Relaxed surfaces of Ba2IrO4 (I4/mmm)

Miller indices refer to the conventional cell with roughly a = 4.0 Å, c = 13.3 Å. A slab's termination, or an adsorbate's site, needn't be the most stable one. Unless it was free, the lattice is the bulk crystal's, which may come from another functional.

A (110) slab (8 Ba, 4 Ir and 16 O atoms, net moment 3.4 μB), relaxed in r2SCAN:
28
Lattice="5.6722 0 0 -2.8361 6.686 0 0 0 27.1443" pbc="T T F"
O 1.265 0 7.977
Ir 5.473 0 9.088
Ba 2.657 1.918 9.242
O -0.195 1.963 9.234
O 2.641 4.723 9.234
Ba -0.179 4.768 9.242
O 4.2 0 10.57
O 1.572 0 10.893
Ba 0.122 1.925 12.128
O 2.977 2.073 12.102
O 0.141 4.613 12.102
Ba 2.958 4.761 12.128
Ir 3.006 0 12.157
O 4.559 0 13.499
O 1.723 0 13.645
Ir 0.17 0 14.987
Ba 2.958 1.925 15.016
O 0.141 2.073 15.043
O 2.977 4.613 15.043
Ba 0.122 4.761 15.016
O 4.408 0 16.251
O 1.364 0 16.574
Ba -0.179 1.918 17.902
O 2.641 1.963 17.91
O -0.195 4.723 17.91
Ba 2.657 4.768 17.902
Ir 2.637 0 18.057
O 4.101 0 19.167

A (312) slab (18 Ba, 9 Ir and 36 O atoms, net moment 12.9 μB), relaxed in r2SCAN with the first 23 atoms held:
63
Lattice="7.2626 0 0 2.8327 11.8845 0 0 0 26.6526" pbc="T T F"
Ir 2.833 9.177 11.276
Ba 6.838 3.902 11.638
O 4.734 9.886 11.661
O 5.601 1.411 11.899
O 3.386 7.353 11.899
O 2.039 4.821 12.137
Ba 7.198 10.804 12.16
Ir 3.94 5.529 12.522
Ba 0.683 0.254 12.884
O 5.841 6.238 12.907
O 4.494 3.705 13.145
O 9.542 9.648 13.145
O 3.147 1.173 13.383
Ba 8.305 7.157 13.406
Ir 5.048 1.882 13.768
Ba 4.623 8.491 14.131
O 6.949 2.59 14.153
O 5.601 0.058 14.391
O 3.386 6 14.391
O 7.087 9.41 14.629
Ba 2.15 3.509 14.652
Ir 8.988 10.118 15.014
Ba 5.73 4.843 15.377
Ba 0.727 2.827 7.925
O 4.515 6.025 7.928
O 6.922 0.477 8.248
Ba 8.462 10.01 8.33
O 3.256 3.721 8.413
Ir 5.069 4.366 8.416
O 6.258 9.323 8.372
O 6.89 4.988 8.844
Ba 4.785 11.045 9.149
O 5.708 2.702 9.376
Ba 2.322 6.196 9.544
O 3.325 8.7 9.481
O 4.407 0.193 9.705
Ba 5.776 7.514 9.949
Ir 6.229 0.914 10.001
O 0.83 1.71 10.388
O 9.601 10.993 10.717
Ba 3.342 2.537 10.844
O 4.451 5.096 10.786
O 8.258 8.432 10.881
O 3.622 10.837 15.474
O 4.523 2.266 15.556
O 2.194 8.291 15.598
Ba 6.094 11.8 15.86
O 8.136 5.753 15.968
Ir 2.783 6.525 16.301
O 4.651 7.366 16.607
Ba 6.687 1.244 16.762
O 8.452 10.597 16.836
O 3.422 4.776 16.857
Ba 7.114 8.237 17.119
O 1.873 2.616 17.296
Ir 3.702 3.118 17.897
Ba 3.375 9.296 17.912
O 5.587 3.499 17.998
O 2.058 7.048 18.07
Ba 8.172 4.685 18.399
O 3.732 1.494 18.822
O 5.802 9.923 18.844
Ir 6.168 11.658 19.053

A (100) slab (12 Ba, 6 Ir and 24 O atoms, net moment 9.7 μB), relaxed in r2SCAN:
42
Lattice="4.0108 0 0 0 13.372 0 0 0 25.827" pbc="T T F"
O 0 0 7.588
Ir 2.005 6.686 7.597
O 0 6.686 7.713
Ba 2.005 1.992 7.807
Ba 2.005 11.38 7.807
O 2.005 4.782 7.872
O 2.005 8.59 7.872
Ir 0 0 9.606
O 2.005 0 9.642
O 0 2.105 9.578
O 0 11.267 9.578
Ba 0 4.887 9.814
Ba 0 8.485 9.814
O 2.005 6.686 10.271
O 0 0 11.639
Ba 2.005 1.968 11.78
Ba 2.005 11.404 11.78
O 2.005 4.639 12.108
O 0 6.686 12.136
O 2.005 8.733 12.108
Ir 2.005 6.686 12.161
Ir 0 0 13.667
O 2.005 0 13.691
O 0 2.047 13.719
O 0 11.325 13.719
Ba 0 4.718 14.048
Ba 0 8.654 14.048
O 2.005 6.686 14.188
O 0 0 15.556
Ba 2.005 1.799 16.013
Ba 2.005 11.573 16.013
O 2.005 4.581 16.249
O 0 6.686 16.185
Ir 2.005 6.686 16.221
O 2.005 8.791 16.249
O 0 1.904 17.955
Ba 0 4.694 18.02
Ba 0 8.678 18.02
O 0 11.468 17.955
O 2.005 0 18.114
Ir 0 0 18.23
O 2.005 6.686 18.239

A (213) slab (14 Ba, 7 Ir and 28 O atoms, net moment 10.7 μB), relaxed in r2SCAN with the first 18 atoms held:
49
Lattice="7.2626 0 0 1.1075 8.8998 0 0 0 27.387" pbc="T T F"
Ba 1.79 7.911 11.954
Ir 6.155 1.945 12.06
O 6.709 6.395 12.06
Ba 4.365 4.879 12.166
O 0.794 1.709 12.831
O 5.601 0.207 12.892
O 4.254 7.604 12.953
Ba 0.683 4.434 13.618
O 5.601 2.918 13.724
Ir 6.155 7.368 13.724
Ba 3.258 1.402 13.83
O 8.056 7.131 14.495
O 3.147 4.127 14.617
O 5.601 5.629 14.556
Ba 6.838 0.957 15.282
Ir 5.048 3.891 15.388
O 5.601 8.341 15.388
Ba 3.258 6.825 15.494
O 0.938 1.322 7.936
O 5.809 0.11 7.976
Ir 1.39 8.598 8.489
Ba 5.996 2.724 8.593
Ba 2.919 5.766 8.677
O 0.749 4.252 8.86
O 7.935 6.976 9.492
O 3.064 8.219 9.473
O 5.434 5.437 9.627
Ba 1.85 2.285 10.297
Ir 7.316 5.305 10.349
Ba 5.63 8.238 10.258
O 6.731 1.049 10.508
O 1.945 5.129 11.13
O 4.293 2.145 11.218
O 6.767 3.64 11.294
O 4.466 2.189 16.159
O 6.91 3.676 16.223
O 2.003 0.672 16.324
Ba 2.104 3.404 17.007
O 4.473 4.785 17.015
Ba 6.588 6.458 17.044
Ir 3.925 0.502 17.077
O 5.862 0.384 17.797
O 4.478 7.786 17.855
O 1.742 6.223 18.056
O 3.256 1.549 18.589
Ba 5.338 2.963 18.715
Ba 2.341 8.746 18.823
Ir 2.447 5.356 19.493
O 3.723 4.507 20.323

A (112) slab (8 Ba, 4 Ir and 16 O atoms, net moment 8 μB), relaxed in r2SCAN:
28
Lattice="5.6722 0 0 0 7.2626 0 0 0 26.2436" pbc="T T F"
O 1.355 0.776 8.046
Ba 2.646 5.796 8.406
O 5.511 5.789 8.353
Ir 5.51 0.3 9.014
Ba 2.735 1.872 10.049
O 5.538 1.962 10.027
O 4.177 6.884 10.357
O 1.542 6.709 10.686
O 2.912 4.352 10.892
Ba 0.022 4.499 10.913
Ir 2.973 6.194 11.837
Ba 0.099 0.675 12.565
O 2.965 0.806 12.651
O 4.553 5.634 13.012
O 1.717 5.569 13.231
O 0.129 3.134 13.593
Ba 2.935 3.265 13.679
Ir 0.137 5.009 14.407
Ba 2.858 6.704 15.331
O 0.076 6.851 15.351
O 4.378 4.494 15.558
O 1.341 4.319 15.887
O 2.702 1.979 16.217
Ba 5.571 2.069 16.194
Ir 2.674 3.64 17.23
Ba 5.482 5.407 17.838
O 2.675 5.413 17.89
O 4.191 3.164 18.198
